Relaxed surfaces of MoO3 (P21212)

Miller indices refer to the conventional cell with roughly a = 20.2 Å, b = 7.7 Å, c = 7.3 Å. A slab's termination, or an adsorbate's site, needn't be the most stable one. Unless it was free, the lattice is the bulk crystal's, which may come from another functional.

A (010) slab (20 Mo and 60 O atoms), relaxed in r2SCAN:
80
Lattice="7.3291 0 0 0 20.2409 0 0 0 22.3702" pbc="T T F"
O 1.728 1.803 5.849
O 5.519 8.203 5.785
O 1.929 12.029 5.838
O 7.223 15.182 5.808
O 5.454 18.51 5.785
Mo 5.676 8.178 7.439
Mo 5.482 18.592 7.447
Mo 1.661 1.722 7.509
Mo 1.969 12.176 7.496
Mo 7.089 15.207 7.467
O 6.091 6.362 7.748
O 0.117 8.593 7.655
O 5.94 16.575 7.745
O 5.105 0.108 7.76
O 7.178 1.535 7.814
O 1.169 3.764 7.781
O 3.697 7.864 7.848
O 5.243 10.105 7.832
O 3.796 12.336 7.824
O 6.018 13.741 7.806
O 1.358 13.838 7.766
O 1.26 16.585 7.816
O 3.561 18.071 7.783
O 7.298 18.778 7.797
O 2.043 20.214 7.836
O 3.58 2.259 7.874
O 2.215 10.093 7.851
O 0.062 11.6 7.873
O 1.34 6.462 8.042
O 5.909 3.725 8.07
Mo 5.338 2.041 8.335
Mo 0.14 5.127 8.347
Mo 2.013 8.384 8.286
Mo 5.641 11.839 8.286
Mo 1.802 18.247 8.255
O 0.048 15.175 9.827
O 5.345 18.39 9.849
O 1.765 1.964 9.914
O 5.626 8.33 9.884
O 1.933 11.865 9.889
O 5.36 1.848 10.024
O 0.048 5.06 10.044
O 1.944 8.374 9.985
O 5.633 11.91 9.987
O 1.778 18.278 9.956
Mo 0.139 15.116 11.524
Mo 5.333 18.199 11.537
Mo 1.801 1.99 11.616
Mo 5.639 8.403 11.584
Mo 2.005 11.855 11.588
O 1.337 13.781 11.836
O 5.914 16.514 11.801
O 2.045 0.023 12.029
O 0.061 8.639 11.993
O 2.213 10.147 12.025
O 5.242 10.136 12.037
O 3.694 12.376 12.02
O 3.583 17.975 12.009
O 7.178 18.705 12.05
O 7.301 1.46 12.088
O 3.562 2.167 12.079
O 1.261 3.653 12.057
O 5.942 3.663 12.13
O 1.36 6.403 12.101
O 6.019 6.498 12.065
O 3.797 7.903 12.054
O 6.088 13.879 12.122
O 1.174 16.479 12.081
O 5.106 20.13 12.108
O 0.113 11.647 12.216
Mo 5.483 1.647 12.424
Mo 7.09 5.034 12.404
Mo 1.969 8.064 12.377
Mo 5.669 12.066 12.432
Mo 1.657 18.515 12.362
O 1.923 8.208 14.035
O 1.718 18.438 14.023
O 5.445 1.727 14.085
O 7.227 5.063 14.063
O 5.513 12.041 14.085

A (010) slab with H added as an adsorbate (1 H, 20 Mo and 60 O atoms, net moment 1 μB), relaxed in r2SCAN with the first 35 atoms held:
81
Lattice="7.3291 0 0 0 20.2409 0 0 0 22.3702" pbc="T T F"
O 1.728 1.803 5.849
O 5.519 8.203 5.785
O 1.929 12.029 5.838
O 7.223 15.182 5.808
O 5.454 18.51 5.785
Mo 5.676 8.178 7.439
Mo 5.482 18.592 7.447
Mo 1.661 1.722 7.509
Mo 1.969 12.176 7.496
Mo 7.089 15.207 7.467
O 6.091 6.362 7.748
O 0.117 8.593 7.655
O 5.94 16.575 7.745
O 5.105 0.108 7.76
O 7.178 1.535 7.814
O 1.169 3.764 7.781
O 3.697 7.864 7.848
O 5.243 10.105 7.832
O 3.796 12.336 7.824
O 6.018 13.741 7.806
O 1.358 13.838 7.766
O 1.26 16.585 7.816
O 3.561 18.071 7.783
O 7.298 18.778 7.797
O 2.043 20.214 7.836
O 3.58 2.259 7.874
O 2.215 10.093 7.851
O 0.062 11.6 7.873
O 1.34 6.462 8.042
O 5.909 3.725 8.07
Mo 5.338 2.041 8.335
Mo 0.14 5.127 8.347
Mo 2.013 8.384 8.286
Mo 5.641 11.839 8.286
Mo 1.802 18.247 8.255
O 0.017 15.172 9.847
O 1.762 1.844 9.916
O 5.576 8.332 9.878
O 1.873 11.915 9.895
O 5.475 18.454 9.872
O 5.359 1.864 10.026
O 0.057 5.062 10.046
O 1.933 8.38 9.984
O 5.619 11.906 9.985
O 1.803 18.259 9.954
Mo 0.02 15.181 11.543
Mo 1.789 1.719 11.611
Mo 5.582 8.436 11.578
Mo 1.927 11.94 11.595
Mo 5.495 18.371 11.564
O 1.24 13.753 11.911
O 6.026 16.507 11.869
O 7.324 8.675 11.989
O 5.148 10.144 12.018
O 2.128 10.186 12.044
O 3.633 12.394 12.004
O 3.71 17.975 12.03
O 2.142 20.186 11.971
O 0.027 1.527 12.087
O 3.561 2.177 12.134
O 5.984 3.707 12.115
O 1.311 6.457 12.127
O 5.965 6.528 12.088
O 3.733 7.931 12.08
O 6.019 13.87 12.096
O 1.295 16.429 12.069
O 7.305 18.666 12.063
O 5.189 20.177 12.079
O 1.404 3.731 12.161
O 0.02 11.626 12.219
H 2.24 4.207 12.25
Mo 5.435 1.791 12.441
Mo 7.09 5.128 12.428
Mo 1.925 8.168 12.394
Mo 5.604 12.075 12.436
Mo 1.83 18.302 12.379
O 1.859 18.332 14.038
O 5.467 1.805 14.098
O 7.177 5.133 14.09
O 1.867 8.286 14.053
O 5.44 12.05 14.091

A (010) slab with H added as an adsorbate (1 H, 20 Mo and 60 O atoms, net moment 1 μB), relaxed in r2SCAN with the first 35 atoms held:
81
Lattice="7.3291 0 0 0 20.2409 0 0 0 22.3702" pbc="T T F"
O 1.728 1.803 5.849
O 5.519 8.203 5.785
O 1.929 12.029 5.838
O 7.223 15.182 5.808
O 5.454 18.51 5.785
Mo 5.676 8.178 7.439
Mo 5.482 18.592 7.447
Mo 1.661 1.722 7.509
Mo 1.969 12.176 7.496
Mo 7.089 15.207 7.467
O 6.091 6.362 7.748
O 0.117 8.593 7.655
O 5.94 16.575 7.745
O 5.105 0.108 7.76
O 7.178 1.535 7.814
O 1.169 3.764 7.781
O 3.697 7.864 7.848
O 5.243 10.105 7.832
O 3.796 12.336 7.824
O 6.018 13.741 7.806
O 1.358 13.838 7.766
O 1.26 16.585 7.816
O 3.561 18.071 7.783
O 7.298 18.778 7.797
O 2.043 20.214 7.836
O 3.58 2.259 7.874
O 2.215 10.093 7.851
O 0.062 11.6 7.873
O 1.34 6.462 8.042
O 5.909 3.725 8.07
Mo 5.338 2.041 8.335
Mo 0.14 5.127 8.347
Mo 2.013 8.384 8.286
Mo 5.641 11.839 8.286
Mo 1.802 18.247 8.255
O 7.318 15.203 9.847
O 1.692 1.886 9.92
O 5.651 8.285 9.88
O 1.983 11.886 9.874
O 5.348 18.513 9.865
O 5.34 1.882 10.027
O 0.064 5.055 10.044
O 1.949 8.381 9.985
O 5.638 11.897 9.988
O 1.791 18.258 9.956
Mo 0.118 15.067 11.539
Mo 1.69 1.794 11.615
Mo 5.693 8.269 11.582
Mo 2.059 11.897 11.574
Mo 5.378 18.509 11.56
O 1.403 13.811 11.782
O 2.009 0 11.984
O 6.069 6.531 12.008
O 0.085 8.71 11.987
O 2.258 10.181 12.016
O 3.739 12.406 12.027
O 5.805 16.502 11.972
O 7.163 18.69 11.985
O 5.047 0.014 12.072
O 7.223 1.544 12.073
O 3.487 2.21 12.114
O 1.237 3.67 12.147
O 1.363 6.468 12.122
O 3.805 7.961 12.062
O 5.291 10.145 12.124
O 6.123 13.897 12.095
H 4.998 15.99 12.114
O 1.154 16.476 12.144
O 3.607 18.015 12.08
O 5.914 3.757 12.169
O 0.177 11.685 12.218
Mo 5.339 1.899 12.447
Mo 7.299 4.974 12.435
Mo 1.983 8.152 12.388
Mo 5.7 11.926 12.445
Mo 1.725 18.362 12.39
O 1.939 8.29 14.046
O 1.694 18.423 14.047
O 5.363 1.857 14.106
O 7.299 5.099 14.094
O 5.568 12.021 14.1

A (010) slab with H added as an adsorbate (1 H, 20 Mo and 60 O atoms, net moment 1 μB), relaxed in r2SCAN with the first 35 atoms held:
81
Lattice="7.3291 0 0 0 20.2409 0 0 0 22.3702" pbc="T T F"
O 1.728 1.803 5.849
O 5.519 8.203 5.785
O 1.929 12.029 5.838
O 7.223 15.182 5.808
O 5.454 18.51 5.785
Mo 5.676 8.178 7.439
Mo 5.482 18.592 7.447
Mo 1.661 1.722 7.509
Mo 1.969 12.176 7.496
Mo 7.089 15.207 7.467
O 6.091 6.362 7.748
O 0.117 8.593 7.655
O 5.94 16.575 7.745
O 5.105 0.108 7.76
O 7.178 1.535 7.814
O 1.169 3.764 7.781
O 3.697 7.864 7.848
O 5.243 10.105 7.832
O 3.796 12.336 7.824
O 6.018 13.741 7.806
O 1.358 13.838 7.766
O 1.26 16.585 7.816
O 3.561 18.071 7.783
O 7.298 18.778 7.797
O 2.043 20.214 7.836
O 3.58 2.259 7.874
O 2.215 10.093 7.851
O 0.062 11.6 7.873
O 1.34 6.462 8.042
O 5.909 3.725 8.07
Mo 5.338 2.041 8.335
Mo 0.14 5.127 8.347
Mo 2.013 8.384 8.286
Mo 5.641 11.839 8.286
Mo 1.802 18.247 8.255
O 0.034 15.184 9.826
O 5.325 18.411 9.847
O 1.76 1.946 9.911
O 5.673 8.303 9.905
O 1.988 11.889 9.886
O 5.357 1.852 10.025
O 0.056 5.051 10.045
O 1.943 8.395 9.984
O 5.637 11.906 9.986
O 1.77 18.272 9.955
Mo 0.145 15.109 11.524
Mo 5.31 18.204 11.535
Mo 1.796 1.94 11.612
Mo 5.618 8.325 11.601
Mo 2.032 11.964 11.577
O 1.47 13.863 11.777
O 5.908 16.538 11.782
O 2.027 0.02 12.001
H 2.313 5.805 11.962
O 3.828 7.946 12.036
O 3.781 12.374 12.045
O 3.562 17.98 12.019
O 7.283 1.456 12.086
O 3.55 2.166 12.077
O 1.264 3.638 12.064
O 5.932 3.655 12.144
O 1.517 6.335 12.093
O 6.07 6.464 12.057
O 0.124 8.58 12.118
O 5.365 10.13 12.07
O 2.307 10.188 12.088
O 0.22 11.7 12.146
O 6.188 13.903 12.127
O 1.147 16.518 12.135
O 7.153 18.732 12.064
O 5.075 20.137 12.126
Mo 5.467 1.64 12.437
Mo 7.115 4.983 12.415
Mo 1.956 8.35 12.447
Mo 5.692 11.993 12.432
Mo 1.622 18.487 12.379
O 1.697 18.474 14.04
O 5.435 1.729 14.098
O 7.243 5.038 14.074
O 2.004 8.326 14.105
O 5.618 11.993 14.088

A (010) slab (20 Mo and 60 O atoms), relaxed in r2SCAN with the first 35 atoms held:
80
Lattice="7.3291 0 0 0 20.2409 0 0 0 22.3702" pbc="T T F"
O 1.728 1.803 5.849
O 5.519 8.203 5.785
O 1.929 12.029 5.838
O 7.223 15.182 5.808
O 5.454 18.51 5.785
Mo 5.676 8.178 7.439
Mo 5.482 18.592 7.447
Mo 1.661 1.722 7.509
Mo 1.969 12.176 7.496
Mo 7.089 15.207 7.467
O 6.091 6.362 7.748
O 0.117 8.593 7.655
O 5.94 16.575 7.745
O 5.105 0.108 7.76
O 7.178 1.535 7.814
O 1.169 3.764 7.781
O 3.697 7.864 7.848
O 5.243 10.105 7.832
O 3.796 12.336 7.824
O 6.018 13.741 7.806
O 1.358 13.838 7.766
O 1.26 16.585 7.816
O 3.561 18.071 7.783
O 7.298 18.778 7.797
O 2.043 20.214 7.836
O 3.58 2.259 7.874
O 2.215 10.093 7.851
O 0.062 11.6 7.873
O 1.34 6.462 8.042
O 5.909 3.725 8.07
Mo 5.338 2.041 8.335
Mo 0.14 5.127 8.347
Mo 2.013 8.384 8.286
Mo 5.641 11.839 8.286
Mo 1.802 18.247 8.255
O 7.315 15.194 9.828
O 1.743 1.932 9.893
O 5.647 8.278 9.882
O 1.954 11.938 9.876
O 5.386 18.486 9.861
O 5.341 1.87 10.026
O 0.078 5.053 10.046
O 1.944 8.386 9.986
O 5.63 11.899 9.989
O 1.782 18.259 9.957
Mo 0.072 15.1 11.526
Mo 1.722 1.783 11.589
Mo 5.68 8.229 11.584
Mo 2.026 11.941 11.576
Mo 5.38 18.331 11.553
O 1.395 13.901 11.795
O 5.996 16.664 11.838
O 2.124 0.037 11.909
O 7.306 1.529 12.006
O 6.066 6.512 11.978
O 0.059 8.724 12.01
O 2.227 10.226 12.002
O 3.722 12.439 12.02
O 3.642 18.052 12.021
O 5.141 -0.001 12.132
O 5.994 3.696 12.144
O 1.372 6.493 12.119
O 3.803 7.999 12.06
O 5.289 10.17 12.145
O 6.113 13.96 12.054
O 7.252 18.833 12.079
O 3.549 2.233 12.154
O 1.313 3.675 12.152
O 0.155 11.765 12.193
O 1.208 16.557 12.182
Mo 5.332 1.798 12.444
Mo 7.327 4.92 12.415
Mo 1.96 8.173 12.383
Mo 5.655 11.927 12.428
Mo 1.664 18.362 12.388
O 1.93 8.319 14.04
O 1.781 18.489 14.043
O 5.442 1.836 14.103
O 7.309 5.087 14.071
O 5.544 12.067 14.082
